Relaxed structures from a DFT study of an adlayer of EtCp on Co(0001)

They can include metastable forms and reference structures, such as a clean host or a free molecule. Learned potentials proposed many of the starting structures, and made any amorphous part.

A slab (C35Co100H45, net moment 160.2 μB), relaxed in rev-vdW-DF2 with the first 50 atoms held:
180
Lattice="12.3913 0 0 -6.1956 10.7311 0 0 0 27.5" pbc="T T F"
Co 0 1.431 6
Co 2.478 1.431 6
Co 4.956 1.431 6
Co 7.435 1.431 6
Co 9.913 1.431 6
Co -1.239 3.577 6
Co 1.239 3.577 6
Co 3.717 3.577 6
Co 6.196 3.577 6
Co 8.674 3.577 6
Co -2.478 5.723 6
Co 0 5.723 6
Co 2.478 5.723 6
Co 4.957 5.723 6
Co 7.435 5.723 6
Co -3.717 7.87 6
Co -1.239 7.87 6
Co 1.239 7.87 6
Co 3.717 7.87 6
Co 6.196 7.87 6
Co -4.957 10.016 6
Co -2.478 10.016 6
Co 0 10.016 6
Co 2.478 10.016 6
Co 4.957 10.016 6
Co 1.239 0.715 8.001
Co 3.717 0.715 8.001
Co 6.196 0.715 8.001
Co 8.674 0.715 8.001
Co 11.152 0.715 8.001
Co 0 2.862 8.001
Co 2.478 2.862 8.001
Co 4.957 2.862 8.001
Co 7.435 2.862 8.001
Co 9.913 2.862 8.001
Co -1.239 5.008 8.001
Co 1.239 5.008 8.001
Co 3.717 5.008 8.001
Co 6.196 5.008 8.001
Co 8.674 5.008 8.001
Co -2.478 7.154 8.001
Co 0 7.154 8.001
Co 2.478 7.154 8.001
Co 4.957 7.154 8.001
Co 7.435 7.154 8.001
Co -3.717 9.3 8.001
Co -1.239 9.3 8.001
Co 1.239 9.3 8.001
Co 3.717 9.3 8.001
Co 6.196 9.3 8.001
Co -0.013 1.432 10.046
Co 2.486 1.426 10.011
Co 7.425 1.425 10.026
Co 9.925 1.426 10.04
Co -1.239 3.573 10.035
Co 1.244 3.585 10.036
Co 3.735 3.592 10.02
Co 8.687 3.579 10.033
Co -2.496 5.73 10.044
Co 0.016 5.732 10.042
Co 4.939 5.712 10.048
Co 7.434 5.721 10.013
Co -1.256 7.85 10.033
Co 1.231 7.887 10.037
Co 3.722 7.885 10.012
Co 6.208 7.864 10.013
Co -4.954 10.017 10.016
Co -2.478 10.019 10.024
Co 0.022 10.028 10.046
Co 2.472 10.009 10.037
Co 4.955 10.033 10.039
Co 4.956 1.434 10.053
Co 6.19 3.575 10.056
Co 2.482 5.708 10.067
Co -3.724 7.848 10.054
Co 1.258 0.7 11.935
Co 8.635 0.697 11.936
Co 2.495 2.82 11.906
Co 7.446 2.859 11.945
Co -1.266 5.042 11.921
Co 2.522 7.161 11.919
Co 4.949 7.166 11.914
Co -3.715 9.278 11.949
Co -1.241 9.3 11.906
Co 6.218 9.292 11.922
Co 3.71 0.688 11.988
Co 6.146 0.748 12.024
Co 4.964 2.848 12.041
Co 9.948 2.85 12.006
Co 0.013 2.889 11.973
Co 6.188 5.014 11.972
Co 8.662 5 12.003
Co 0.018 7.199 11.965
Co 7.381 7.16 12.019
Co 3.752 9.324 11.973
Co 11.227 0.691 12.111
Co 1.188 5.024 12.068
Co 3.714 5.005 12.096
Co -2.466 7.183 12.09
Co 1.219 9.275 12.079
H 0.175 7.172 13.726
H 6.199 0.214 13.8
C 8.884 1.996 13.757
C 2.016 2.807 13.809
C 3.33 3.456 13.79
C 7.537 5.919 13.839
C 10.17 0.039 13.876
C 8.793 0.541 13.873
C 1.019 3.885 13.89
H 2.885 7.443 13.863
C 0.697 8.167 13.911
C 10.281 2.387 13.953
C 8.857 5.304 13.967
C -2.554 6.391 14.029
C 7.671 7.371 13.982
C -3.268 7.644 14.003
C 5.462 0.999 14.121
C 11.076 1.159 14.105
H 8.064 2.649 14.067
C 3.173 4.881 14.08
C 1.724 5.128 14.056
H -2.566 10.395 14.118
H 4.213 2.95 14.185
H 6.638 5.396 14.192
H 1.887 1.827 14.26
H 0.026 3.757 14.322
C 2.098 8.044 14.342
H 4.206 9.787 14.294
H 8.003 0.035 14.428
H -1.842 3.28 14.524
H 8.987 4.387 14.54
H -1.578 6.27 14.505
H -2.88 8.545 14.48
C 4.189 0.47 14.601
H 1.287 5.954 14.608
H 5.688 7.957 14.563
H 6.888 9.246 14.627
C 6.732 8.176 14.846
H 0.438 0.295 15.013
H 4.277 6.539 14.984
C 0.044 8.833 15.041
H 5.025 4.943 15.124
H -1.018 9.042 15.116
C -0.318 1.061 15.233
C 5.896 1.906 15.175
H 6.827 2.458 15.224
C 4.06 5.475 15.157
H 0.22 2.008 15.355
C 2.252 8.633 15.578
C 3.881 1.023 15.837
C 0.975 9.127 16.018
H 3.181 8.704 16.147
C 4.947 1.918 16.18
H -4.132 10.703 16.192
C 6.941 7.903 16.343
H 4.688 10.489 16.538
C 11.374 0.742 16.564
C 3.445 5.302 16.554
H 6.745 6.845 16.577
H -4.416 8.128 16.647
C 2.726 0.672 16.724
H 3.192 4.246 16.739
H 2.53 5.903 16.661
H 10.598 1.492 16.786
H 2.12 1.574 16.938
H 6.266 8.52 16.955
H 5.012 2.499 17.101
H 4.155 5.625 17.333
C 0.724 9.772 17.347
H -0.216 10.34 17.303
H -0.295 0.745 17.395
H 1.522 10.508 17.555
H -2.503 9.824 17.88
C 3.153 0.036 18.054
H -0.148 8.029 18.326
C 0.668 8.75 18.492
H 3.821 0.702 18.62
H 1.606 8.178 18.561
H -3.918 10.548 18.684
H 0.498 9.244 19.46

A slab (C35Co100H45, net moment 161 μB), relaxed in rev-vdW-DF2 with the first 50 atoms held:
180
Lattice="12.3913 0 0 -6.1956 10.7311 0 0 0 27.5" pbc="T T F"
Co 0 1.431 6
Co 2.478 1.431 6
Co 4.956 1.431 6
Co 7.435 1.431 6
Co 9.913 1.431 6
Co -1.239 3.577 6
Co 1.239 3.577 6
Co 3.717 3.577 6
Co 6.196 3.577 6
Co 8.674 3.577 6
Co -2.478 5.723 6
Co 0 5.723 6
Co 2.478 5.723 6
Co 4.957 5.723 6
Co 7.435 5.723 6
Co -3.717 7.87 6
Co -1.239 7.87 6
Co 1.239 7.87 6
Co 3.717 7.87 6
Co 6.196 7.87 6
Co -4.957 10.016 6
Co -2.478 10.016 6
Co 0 10.016 6
Co 2.478 10.016 6
Co 4.957 10.016 6
Co 1.239 0.715 8.001
Co 3.717 0.715 8.001
Co 6.196 0.715 8.001
Co 8.674 0.715 8.001
Co 11.152 0.715 8.001
Co 0 2.862 8.001
Co 2.478 2.862 8.001
Co 4.957 2.862 8.001
Co 7.435 2.862 8.001
Co 9.913 2.862 8.001
Co -1.239 5.008 8.001
Co 1.239 5.008 8.001
Co 3.717 5.008 8.001
Co 6.196 5.008 8.001
Co 8.674 5.008 8.001
Co -2.478 7.154 8.001
Co 0 7.154 8.001
Co 2.478 7.154 8.001
Co 4.957 7.154 8.001
Co 7.435 7.154 8.001
Co -3.717 9.3 8.001
Co -1.239 9.3 8.001
Co 1.239 9.3 8.001
Co 3.717 9.3 8.001
Co 6.196 9.3 8.001
Co 7.447 1.429 10.034
Co 6.188 3.548 10.044
Co -1.248 3.589 10.042
Co 1.241 3.563 10.02
Co 3.731 3.561 10.014
Co 8.672 3.585 10.036
Co -2.482 5.733 10.024
Co -0.008 5.727 10.018
Co 2.486 5.723 10.015
Co 4.955 5.737 10.027
Co 7.438 5.722 9.998
Co -3.714 7.87 10.007
Co -1.234 7.858 10.039
Co 1.252 7.867 10.028
Co 3.734 7.864 10.049
Co -2.473 10.033 10.036
Co -0.002 10.008 10.032
Co 2.481 10.015 10.015
Co -0.018 1.423 10.058
Co 2.485 1.435 10.051
Co 4.943 1.44 10.074
Co 9.927 1.433 10.059
Co 6.174 7.886 10.057
Co -4.975 10.012 10.051
Co 4.971 10.035 10.067
Co 6.185 0.709 11.945
Co -0.014 2.88 11.947
Co 1.222 4.994 11.906
Co 3.724 4.985 11.932
Co 6.211 4.966 11.896
Co 7.421 7.146 11.917
Co -3.718 9.286 11.924
Co 3.726 9.31 11.937
Co 1.248 0.711 11.967
Co 8.664 0.676 11.976
Co 2.458 2.888 11.984
Co 7.466 2.864 11.982
Co 9.91 2.918 12.013
Co -1.256 5.069 11.975
Co 8.672 5.061 11.967
Co 2.494 7.137 11.97
Co -2.493 7.181 11.982
Co 0.105 7.152 11.988
Co -1.241 9.261 11.96
Co 1.223 9.292 11.963
Co 3.705 0.662 12.082
Co 11.172 0.751 12.15
Co 4.982 2.866 12.101
Co 4.966 7.106 12.071
Co 6.179 9.293 12.089
H 7.475 7.039 13.695
H 2.74 7.091 13.715
C 6.418 7.479 13.695
C 8.788 2.527 13.848
C 3.581 3.313 13.842
H -1.149 5.608 13.823
C -2.103 6.196 13.85
C 9.778 0.391 13.9
C 8.494 1.092 13.9
C 2.386 2.474 13.914
C 1.612 7.249 13.882
H -1.022 8.192 13.915
C 2.836 1.073 13.965
C 4.283 1.071 14.026
C 10.222 2.699 13.984
C -1.988 7.665 13.993
C 10.855 1.375 14.11
C 4.77 2.468 14.076
H 8.075 3.281 14.197
H 3.552 4.342 14.225
H 5.445 5.531 14.261
C 5.4 6.62 14.289
C 6.264 8.78 14.337
H 1.74 9.466 14.314
H 3.681 10.105 14.294
H 2.23 0.281 14.41
H 7.601 0.694 14.386
H 1.482 2.823 14.412
H -5.328 9.52 14.358
H 4.85 0.261 14.494
H -1.719 3.562 14.478
H 1.111 5.14 14.542
C 1.308 8.503 14.573
C 1.008 6.214 14.717
C -3.08 5.79 14.837
H 6.153 3.851 15.017
C -2.883 8.05 15.035
H 9.057 4.763 15.08
H 0.023 0.335 15.231
H 6.558 2.146 15.235
C 5.718 2.854 15.196
C -0.58 1.247 15.28
H 0.121 2.093 15.26
C 4.729 7.35 15.303
C 5.242 8.659 15.305
H -2.975 9.062 15.434
C -3.511 6.91 15.567
C 0.543 8.239 15.7
C 0.359 6.816 15.779
H 3.435 5.795 15.992
H 4.946 9.425 16.019
H -0.031 10.229 16.239
C 3.774 6.793 16.312
H 2.87 7.42 16.353
H 6.93 7.029 16.45
C 11.051 1.311 16.617
C 5.008 2.84 16.56
H 4.192 3.578 16.597
H -0.213 6.304 16.555
H 10.289 0.52 16.691
H 10.531 2.276 16.726
C 0.081 9.24 16.716
H 4.575 1.849 16.767
C 7.976 6.886 16.764
H 7.752 4.725 17.009
H -0.919 8.956 17.089
H 5.716 3.078 17.369
H -4.176 7.758 17.399
H -0.648 1.201 17.465
C 8.088 5.601 17.587
H 2.044 9.694 17.557
C 4.366 6.695 17.726
H 5.21 5.991 17.76
H 9.128 5.415 17.897
C 1.051 9.367 17.902
H 4.728 7.674 18.074
H 3.602 6.344 18.436
H 1.178 8.399 18.411
H 7.467 5.656 18.492
H 0.685 10.097 18.64

A slab (C42Co100H54, net moment 161.6 μB), relaxed in rev-vdW-DF2 with the first 50 atoms held:
196
Lattice="12.3913 0 0 -6.1956 10.7311 0 0 0 27.5" pbc="T T F"
Co 0 1.431 6
Co 2.478 1.431 6
Co 4.956 1.431 6
Co 7.435 1.431 6
Co 9.913 1.431 6
Co -1.239 3.577 6
Co 1.239 3.577 6
Co 3.717 3.577 6
Co 6.196 3.577 6
Co 8.674 3.577 6
Co -2.478 5.723 6
Co 0 5.723 6
Co 2.478 5.723 6
Co 4.957 5.723 6
Co 7.435 5.723 6
Co -3.717 7.87 6
Co -1.239 7.87 6
Co 1.239 7.87 6
Co 3.717 7.87 6
Co 6.196 7.87 6
Co -4.957 10.016 6
Co -2.478 10.016 6
Co 0 10.016 6
Co 2.478 10.016 6
Co 4.957 10.016 6
Co 1.239 0.715 8.001
Co 3.717 0.715 8.001
Co 6.196 0.715 8.001
Co 8.674 0.715 8.001
Co 11.152 0.715 8.001
Co 0 2.862 8.001
Co 2.478 2.862 8.001
Co 4.957 2.862 8.001
Co 7.435 2.862 8.001
Co 9.913 2.862 8.001
Co -1.239 5.008 8.001
Co 1.239 5.008 8.001
Co 3.717 5.008 8.001
Co 6.196 5.008 8.001
Co 8.674 5.008 8.001
Co -2.478 7.154 8.001
Co 0 7.154 8.001
Co 2.478 7.154 8.001
Co 4.957 7.154 8.001
Co 7.435 7.154 8.001
Co -3.717 9.3 8.001
Co -1.239 9.3 8.001
Co 1.239 9.3 8.001
Co 3.717 9.3 8.001
Co 6.196 9.3 8.001
Co 2.483 1.43 10.048
Co 7.438 1.434 10.017
Co 9.928 1.427 10.04
Co -1.242 3.585 10.036
Co 1.25 3.572 10.041
Co 3.724 3.564 10.003
Co 6.188 3.559 10.033
Co 8.679 3.59 10.049
Co -0.002 5.728 10.049
Co 2.466 5.726 10.037
Co 4.956 5.745 10.019
Co 7.453 5.715 10.015
Co -1.238 7.846 10.039
Co -3.71 7.861 10.02
Co 1.234 7.865 10.033
Co -4.976 10.004 10.042
Co -2.481 10.028 10.014
Co -0.004 10.021 10.004
Co 2.497 10.016 10.01
Co -0.018 1.418 10.053
Co 4.943 1.45 10.052
Co -2.49 5.73 10.057
Co 3.722 7.867 10.058
Co 6.173 7.878 10.053
Co 4.972 10.019 10.076
Co 6.152 0.702 11.944
Co 8.616 0.697 11.941
Co -0.007 2.852 11.938
Co 3.735 4.991 11.898
Co 6.22 4.977 11.893
Co 7.411 7.143 11.918
Co -3.703 9.287 11.916
Co -1.218 9.267 11.912
Co 1.228 9.329 11.91
Co 1.248 0.708 11.958
Co 2.491 2.836 11.996
Co 7.448 2.864 11.961
Co 9.938 2.851 11.995
Co -1.269 5.033 11.978
Co 1.195 4.981 11.983
Co -2.491 7.19 12.027
Co 0.083 7.178 12.047
Co 2.468 7.181 11.981
Co 3.718 9.326 11.979
Co 3.731 0.633 12.051
Co 11.185 0.696 12.135
Co 4.992 2.884 12.064
Co 8.678 5.041 12.069
Co 4.938 7.139 12.064
Co 6.215 9.278 12.086
C 8.698 2.008 13.746
H 7.359 6.881 13.666
C 6.392 7.494 13.691
C 3.692 3.203 13.81
H 1.84 4.596 13.775
H -1.336 5.299 13.85
C -2.324 5.843 13.788
H 2.529 7.16 13.761
C 9.957 0.039 13.934
C 8.592 0.558 13.894
C 2.566 2.267 13.917
C 10.1 2.385 13.934
C 1.431 6.836 13.865
C 3.134 0.909 13.978
C 4.577 1.03 13.96
C 4.944 2.459 14.029
H 7.878 2.671 14.044
C 10.883 1.157 14.121
H -1.366 7.875 14.119
H 3.611 4.206 14.242
C 1.241 5.417 14.191
H 5.143 5.684 14.222
C -2.268 7.268 14.194
C 5.265 6.767 14.289
H 3.98 9.766 14.317
H 7.743 0.054 14.366
H 5.224 0.274 14.41
C 6.485 8.742 14.44
H -5.046 9.406 14.395
H 2.623 0.079 14.47
H 1.674 2.535 14.479
H 10.403 3.279 14.483
C 8.996 5.28 14.613
H 8.747 4.231 14.705
H 6.385 3.86 14.862
C 0.787 7.541 14.964
H 0.088 2.18 15.059
H 0.797 8.625 15.088
H 0.266 0.427 15.165
C -0.465 1.242 15.211
C 5.848 2.939 15.152
C -3.2 7.464 15.23
H 6.597 2.162 15.373
C 0.525 5.312 15.377
C 4.77 7.524 15.378
C 8.523 6.255 15.506
C 5.524 8.713 15.459
H -3.33 8.39 15.79
H 0.253 4.381 15.876
C 0.265 6.622 15.878
H 3.246 6.169 16.032
H -1.125 9.676 16.097
H 5.396 9.466 16.234
H 4.378 4.053 16.348
H 6.635 5.589 16.276
C 5.05 3.186 16.442
C 3.717 7.111 16.36
H 2.905 7.86 16.361
C 11.272 1.318 16.603
C 7.583 6.008 16.647
H 10.664 2.231 16.7
H 4.448 2.301 16.699
H 10.604 0.464 16.791
H 1.37 10.426 16.833
H -3.607 10.455 16.903
H -1.47 7.093 17.029
C -0.846 10.279 16.961
H 7.327 6.969 17.118
C -0.391 6.916 17.195
H 5.732 3.364 17.286
H 8.398 4.069 17.254
C 0.435 10.65 17.349
H -0.352 1.336 17.393
H -0.001 7.866 17.591
C 8.178 5.055 17.695
C 4.228 6.961 17.801
C 4.428 0.025 17.949
H -0.717 4.872 17.922
H 4.963 6.148 17.885
C -3.245 10.542 17.945
H 9.116 5.456 18.106
C -0.223 5.805 18.234
H 4.707 7.887 18.153
H -3.189 8.387 18.319
H 2.443 0.69 18.381
H 0.841 5.579 18.41
H 7.477 4.899 18.529
H 3.392 6.736 18.48
C 6.524 0.641 18.603
H -4.763 9.144 18.689
C -3.671 9.286 18.73
C 5.184 0.695 18.961
H 7.361 1.066 19.157
H -0.667 6.107 19.194
H 4.766 1.175 19.844
H -3.373 9.371 19.785

A slab (C42Co100H54, net moment 161.6 μB), relaxed in rev-vdW-DF2 with the first 50 atoms held:
196
Lattice="12.3913 0 0 -6.1956 10.7311 0 0 0 27.5" pbc="T T F"
Co 0 1.431 6
Co 2.478 1.431 6
Co 4.956 1.431 6
Co 7.435 1.431 6
Co 9.913 1.431 6
Co -1.239 3.577 6
Co 1.239 3.577 6
Co 3.717 3.577 6
Co 6.196 3.577 6
Co 8.674 3.577 6
Co -2.478 5.723 6
Co 0 5.723 6
Co 2.478 5.723 6
Co 4.957 5.723 6
Co 7.435 5.723 6
Co -3.717 7.87 6
Co -1.239 7.87 6
Co 1.239 7.87 6
Co 3.717 7.87 6
Co 6.196 7.87 6
Co -4.957 10.016 6
Co -2.478 10.016 6
Co 0 10.016 6
Co 2.478 10.016 6
Co 4.957 10.016 6
Co 1.239 0.715 8.001
Co 3.717 0.715 8.001
Co 6.196 0.715 8.001
Co 8.674 0.715 8.001
Co 11.152 0.715 8.001
Co 0 2.862 8.001
Co 2.478 2.862 8.001
Co 4.957 2.862 8.001
Co 7.435 2.862 8.001
Co 9.913 2.862 8.001
Co -1.239 5.008 8.001
Co 1.239 5.008 8.001
Co 3.717 5.008 8.001
Co 6.196 5.008 8.001
Co 8.674 5.008 8.001
Co -2.478 7.154 8.001
Co 0 7.154 8.001
Co 2.478 7.154 8.001
Co 4.957 7.154 8.001
Co 7.435 7.154 8.001
Co -3.717 9.3 8.001
Co -1.239 9.3 8.001
Co 1.239 9.3 8.001
Co 3.717 9.3 8.001
Co 6.196 9.3 8.001
Co 7.445 1.434 10.024
Co 9.926 1.427 10.045
Co -1.247 3.586 10.038
Co 1.242 3.568 10.03
Co 3.726 3.562 10.013
Co 6.184 3.553 10.04
Co 8.675 3.594 10.047
Co -2.491 5.734 10.049
Co -0.01 5.731 10.033
Co 2.478 5.719 10.02
Co 4.956 5.739 10.024
Co 7.45 5.714 10.009
Co -3.707 7.867 10.012
Co -1.234 7.853 10.038
Co 1.243 7.86 10.029
Co 3.73 7.864 10.048
Co -4.979 10.009 10.048
Co -2.479 10.034 10.023
Co 0 10.017 10.009
Co 2.491 10.014 10.011
Co -0.021 1.419 10.057
Co 2.482 1.435 10.053
Co 4.94 1.446 10.065
Co 6.171 7.883 10.053
Co 4.971 10.024 10.074
Co 6.171 0.713 11.937
Co -0.011 2.865 11.943
Co 1.206 4.994 11.933
Co 3.726 4.982 11.923
Co 6.216 4.97 11.896
Co 7.422 7.147 11.901
Co -3.709 9.29 11.917
Co -1.224 9.282 11.921
Co 1.22 9.302 11.922
Co 1.246 0.71 11.966
Co 8.63 0.675 11.954
Co 2.463 2.874 11.995
Co 7.453 2.873 11.968
Co 9.925 2.87 11.995
Co -1.263 5.04 11.975
Co 2.486 7.139 11.961
Co -2.478 7.201 12.014
Co 0.094 7.165 12.03
Co 3.718 9.31 11.957
Co 3.716 0.649 12.076
Co 11.175 0.715 12.143
Co 4.978 2.87 12.093
Co 8.682 5.061 12.057
Co 4.947 7.117 12.067
Co 6.195 9.287 12.103
H 2.685 7.013 13.698
H 7.42 6.968 13.657
C 6.403 7.494 13.653
C 8.702 2.218 13.756
C 3.594 3.265 13.841
H -1.312 5.329 13.833
C -2.295 5.883 13.789
C 1.54 7.029 13.843
C 9.817 0.167 13.926
C 8.497 0.782 13.901
C 2.428 2.382 13.917
C 10.123 2.496 13.945
C 2.929 0.997 13.969
C 4.374 1.048 14.015
H 7.916 2.929 14.043
C 10.826 1.218 14.123
C 4.812 2.46 14.066
H -1.278 7.889 14.082
H 3.534 4.284 14.246
H 5.333 5.61 14.243
C 5.321 6.702 14.239
C -2.206 7.315 14.15
H 1.283 4.82 14.327
C 6.362 8.791 14.317
H 3.772 9.876 14.292
H 2.357 0.191 14.431
H 7.608 0.358 14.374
H 1.528 2.686 14.448
H -5.163 9.45 14.37
H 4.974 0.257 14.477
H -1.9 3.372 14.48
H 1.446 9.19 14.485
C 9.033 5.361 14.64
C 1.043 5.857 14.572
C 1.114 8.168 14.653
H 8.789 4.319 14.785
H 6.239 3.849 14.934
H 0.135 0.38 15.223
H 0.04 2.136 15.17
C 5.76 2.883 15.172
C -3.138 7.562 15.185
C -0.564 1.222 15.259
H 6.564 2.138 15.269
C 4.75 7.462 15.309
C 5.368 8.714 15.326
C 8.576 6.372 15.503
C 0.329 6.289 15.677
C 0.377 7.724 15.743
H -3.25 8.502 15.728
H 2.941 6.47 15.922
H 5.162 9.481 16.066
H 6.654 5.827 16.293
H -1.069 9.187 16.33
H -0.174 5.645 16.399
C 3.838 6.926 16.37
C 5.036 2.985 16.525
H 4.256 3.761 16.508
H 3.201 0.107 16.646
C 11.119 1.281 16.625
H 10.538 2.212 16.722
C 7.638 6.167 16.656
H 10.417 0.443 16.762
H 4.551 2.034 16.785
C -0.25 8.601 16.79
H 4.363 6.089 16.872
H 2.903 8.804 16.959
H 0.491 9.351 17.122
H 8.324 4.161 17.207
H 7.469 7.135 17.151
H -5.283 9.556 17.23
H 5.748 3.236 17.325
H -0.533 1.247 17.439
C 3.419 7.95 17.423
C -3.4 10.644 17.639
C 8.174 5.149 17.673
H -1.596 7.151 17.692
C -4.58 9.993 17.938
C -0.811 7.858 18
H 4.286 8.335 17.982
H 9.14 5.474 18.086
H 2.727 7.496 18.147
H 7.471 5.024 18.511
H -0.025 7.29 18.521
H -1.263 8.563 18.713
C 3.416 0.318 18.892
H 4.361 0.852 18.986
H 6.344 7.52 19.012
C -4.733 9.988 19.377
H 5.564 9.795 19.732
C -3.602 10.642 19.936
C 6.468 7.858 20.05
C 6.516 9.395 20.13
H 7.4 7.42 20.437
H 5.626 7.462 20.639
H 2.766 0.068 20.999
H 6.571 9.705 21.185

A slab (C42Co100H54, net moment 161.2 μB), relaxed in rev-vdW-DF2 with the first 50 atoms held:
196
Lattice="12.3913 0 0 -6.1956 10.7311 0 0 0 27.5" pbc="T T F"
Co 0 1.431 6
Co 2.478 1.431 6
Co 4.956 1.431 6
Co 7.435 1.431 6
Co 9.913 1.431 6
Co -1.239 3.577 6
Co 1.239 3.577 6
Co 3.717 3.577 6
Co 6.196 3.577 6
Co 8.674 3.577 6
Co -2.478 5.723 6
Co 0 5.723 6
Co 2.478 5.723 6
Co 4.957 5.723 6
Co 7.435 5.723 6
Co -3.717 7.87 6
Co -1.239 7.87 6
Co 1.239 7.87 6
Co 3.717 7.87 6
Co 6.196 7.87 6
Co -4.957 10.016 6
Co -2.478 10.016 6
Co 0 10.016 6
Co 2.478 10.016 6
Co 4.957 10.016 6
Co 1.239 0.715 8.001
Co 3.717 0.715 8.001
Co 6.196 0.715 8.001
Co 8.674 0.715 8.001
Co 11.152 0.715 8.001
Co 0 2.862 8.001
Co 2.478 2.862 8.001
Co 4.957 2.862 8.001
Co 7.435 2.862 8.001
Co 9.913 2.862 8.001
Co -1.239 5.008 8.001
Co 1.239 5.008 8.001
Co 3.717 5.008 8.001
Co 6.196 5.008 8.001
Co 8.674 5.008 8.001
Co -2.478 7.154 8.001
Co 0 7.154 8.001
Co 2.478 7.154 8.001
Co 4.957 7.154 8.001
Co 7.435 7.154 8.001
Co -3.717 9.3 8.001
Co -1.239 9.3 8.001
Co 1.239 9.3 8.001
Co 3.717 9.3 8.001
Co 6.196 9.3 8.001
Co -0.003 1.431 9.998
Co 2.482 1.437 10.023
Co 4.939 1.44 10.036
Co 7.44 1.425 10.007
Co -1.259 3.586 10.026
Co 1.232 3.596 10.046
Co 3.716 3.575 10.042
Co 6.184 3.578 10.032
Co -2.446 5.712 10.032
Co 4.966 5.736 10.029
Co 7.446 5.711 10.004
Co -3.721 7.865 10.005
Co -1.244 7.884 10.014
Co 1.245 7.888 10.043
Co 3.722 7.861 10.024
Co -4.97 10.002 10.036
Co -2.479 10.031 10.042
Co 0.006 10.009 10.029
Co 2.472 10.029 10.045
Co 4.972 9.999 10.031
Co 9.918 1.443 10.055
Co 8.695 3.551 10.055
Co 0.012 5.714 10.085
Co 2.458 5.731 10.058
Co 6.203 7.87 10.057
Co 1.215 0.695 11.911
Co 6.2 0.711 11.908
Co 11.171 0.677 11.941
Co -0.02 2.804 11.914
Co 7.403 2.874 11.936
Co 3.749 5.04 11.928
Co 8.727 4.962 11.922
Co -2.475 7.139 11.917
Co -0.049 7.186 11.934
Co -3.733 9.269 11.931
Co 3.738 9.313 11.929
Co 8.7 0.748 11.995
Co 2.474 2.886 11.973
Co 4.932 2.893 12.044
Co 6.228 5.037 11.963
Co 7.515 7.085 11.977
Co 2.47 7.2 11.977
Co 4.959 7.163 12.017
Co -1.255 9.323 11.978
Co 3.644 0.71 12.053
Co -1.211 4.975 12.075
Co 1.271 9.303 12.059
Co 6.227 9.264 12.119
Co 9.883 2.793 12.202
Co 1.315 5.038 12.165
C 5.958 1.888 13.711
H -0.329 7.12 13.738
C 5.833 0.437 13.817
H 8.397 0.76 13.84
C 0.356 2.722 13.827
C -0.853 3.552 13.815
H 2.316 7.344 13.778
C 4.406 0.142 13.941
C 1.483 3.652 13.861
C 6.847 6.345 13.858
C 5.445 6.784 13.933
C 7.697 7.518 13.932
C 1.662 8.268 13.888
C 3.693 1.387 14.03
C 4.663 2.506 14.016
C -0.462 4.931 14.046
C 5.461 8.248 13.951
C 6.849 8.716 14.044
C 9.193 1.52 14.093
H 6.846 2.361 14.121
C 0.232 7.998 14.108
H -1.794 3.22 14.246
C 0.995 4.976 14.211
H 0.385 1.743 14.308
H 2.446 3.36 14.263
H 7.187 5.383 14.25
H 0.399 10.586 14.329
H -3.704 7.481 14.394
H 4.642 8.791 14.419
H -2.161 9.942 14.371
H 10.824 0.015 14.478
H 2.726 1.448 14.53
H 4.687 6.218 14.477
H -1.114 5.598 14.615
H -4.155 10.23 14.639
C 10.294 0.894 14.84
H 8.008 3.375 14.791
H 5.572 4.207 14.919
C 8.742 2.602 15
C 2.054 9.062 15.046
C -5.101 9.803 14.998
H -5.832 10.622 14.986
C 4.701 3.56 15.105
H 3.824 4.221 15.085
H 3.042 9.468 15.246
H 2.702 5.796 15.274
C -0.165 8.584 15.308
H -3.061 5.518 15.442
C 1.622 5.634 15.425
H 1.181 6.614 15.624
H -1.157 8.521 15.757
C 0.961 9.252 15.883
C 10.486 1.536 16.048
C 9.516 2.594 16.135
C -4.905 9.271 16.426
C 4.835 2.929 16.5
C -3.291 5.839 16.459
H -4.136 8.487 16.463
H 5.762 2.34 16.576
H 1.867 3.77 16.58
H 3.987 2.262 16.721
C 1.396 4.76 16.673
H 6.927 5.401 16.654
H 0.025 0.894 16.753
H 0.319 4.604 16.846
H 6.557 8.836 16.822
H 9.44 3.313 16.952
C 7.861 5.759 17.086
H -4.593 10.083 17.101
H 7.965 0.022 17.167
C 11.448 1.226 17.156
H -1.276 6.547 17.214
C 0.948 10.018 17.172
H 0.008 10.595 17.245
H 4.864 3.709 17.276
C -2.335 6.379 17.408
H 1.812 5.256 17.563
H 4.491 9.954 17.591
H -0.742 2.153 17.719
C 10.907 0.161 18.123
C 8.011 6.245 18.417
H 0.243 8.377 18.433
H 2.015 8.532 18.36
C 1.073 9.1 18.396
H 9.973 0.503 18.594
C -3.008 6.627 18.595
H 5.437 10.671 18.92
H 5.986 6.597 18.997
H 1.059 9.682 19.33
H 6.458 4.145 19.366
C 6.94 6.277 19.454
H -2.586 7.035 19.512
C 6.729 4.901 20.117
H 7.188 7.018 20.231
H 7.653 4.564 20.61
H 5.93 4.943 20.872
